Relaxed structures: P21/c MoO2(010) on Fm-3m Pt(111)

1 cell of MoO2(010) on 4 of Pt(111), with [101] along [10-1]; the film is strained by +0.8% and −1.3% in the plane and +0.3% along its normal. The learned potential PET-MAD placed the film on the substrate, for up to three pairs of terminations. DFT then relaxed up to 6 Å on each side of the interface, with the rest of the substrate held and the rest of the film rigid, and the same atoms of each slab alone.

The interface (10 Mo, 20 O and 24 Pt atoms), relaxed in r2SCAN+rVV10:
54
Lattice="5.5655 0 0 -2.7828 4.8199 0 0 0 38.4" pbc="T T F"
Pt 1.393 0.808 6.675
Pt 4.176 0.808 6.675
Pt 0.002 3.218 6.675
Pt 2.785 3.218 6.675
Pt 0.001 1.607 8.967
Pt 2.784 1.607 8.967
Pt -1.39 4.017 8.967
Pt 1.392 4.017 8.967
Pt 0 0 11.218
Pt 2.783 0 11.218
Pt -1.391 2.41 11.218
Pt 1.391 2.41 11.218
Pt 1.374 0.814 13.456
Pt 4.159 0.813 13.458
Pt -0.014 3.214 13.479
Pt 2.769 3.219 13.477
Pt 2.762 1.627 15.746
Pt -1.406 4.023 15.717
Pt 1.372 4.024 15.719
Pt -0.017 1.606 15.77
Pt 0.007 0.062 18.012
Pt 2.781 0.125 17.965
Pt -1.369 2.462 18.15
Pt 1.374 2.49 18.166
O 2.82 4.444 19.99
O -0.001 4.675 19.969
Mo -1.201 3.211 20.551
Mo 1.281 3.316 20.618
O 0.074 2.031 21.548
O 2.773 2.211 21.512
O -1.332 4.413 22.141
O 1.395 4.619 22.199
Mo 2.658 0.914 22.994
Mo 0.183 0.774 23.072
O 4.244 1.851 23.989
O 1.379 2.011 24.079
O -0.014 4.434 24.471
O 2.847 4.263 24.568
Mo -1.205 3.183 25.437
Mo 1.266 3.341 25.511
O 2.778 2.307 26.474
O 0.065 2.155 26.562
O -1.316 4.547 26.855
O 1.382 4.705 26.974
Mo 0.187 0.805 27.924
Mo 2.657 0.922 27.864
O 4.254 1.819 28.954
O 1.378 1.978 29.025
O -0.027 4.427 29.386
O 2.839 4.322 29.472
Mo -1.295 3.16 30.259
Mo 1.286 3.278 30.352
O 2.799 2.697 31.403
O -0.042 3.165 31.702

The strained slab of P21/c MoO2(010) alone (10 Mo and 20 O atoms), relaxed in r2SCAN+rVV10:
30
Lattice="5.5655 0 0 -2.7828 4.8199 0 0 0 25.6" pbc="T T F"
O 0.073 3.608 6.719
O 2.802 3.617 6.727
Mo -1.341 3.194 7.977
Mo 1.428 3.312 8.044
O 0.099 2.002 8.714
O 2.772 2.004 8.666
O -1.342 4.452 9.309
O 1.429 4.635 9.373
Mo 0.2 0.795 10.401
Mo 2.646 0.878 10.354
O 4.252 1.858 11.26
O 1.388 2.024 11.373
O 0.007 4.412 11.747
O 2.872 4.26 11.822
Mo -1.187 3.189 12.759
Mo 1.284 3.348 12.833
O 2.797 2.313 13.796
O 0.083 2.162 13.883
O -1.297 4.553 14.177
O 1.4 4.712 14.295
Mo 0.205 0.811 15.245
Mo 2.675 0.929 15.185
O 4.272 1.825 16.275
O 1.397 1.984 16.346
O -0.009 4.434 16.707
O 2.858 4.329 16.794
Mo -1.277 3.166 17.58
Mo 1.305 3.285 17.673
O 2.818 2.703 18.724
O -0.023 3.171 19.023
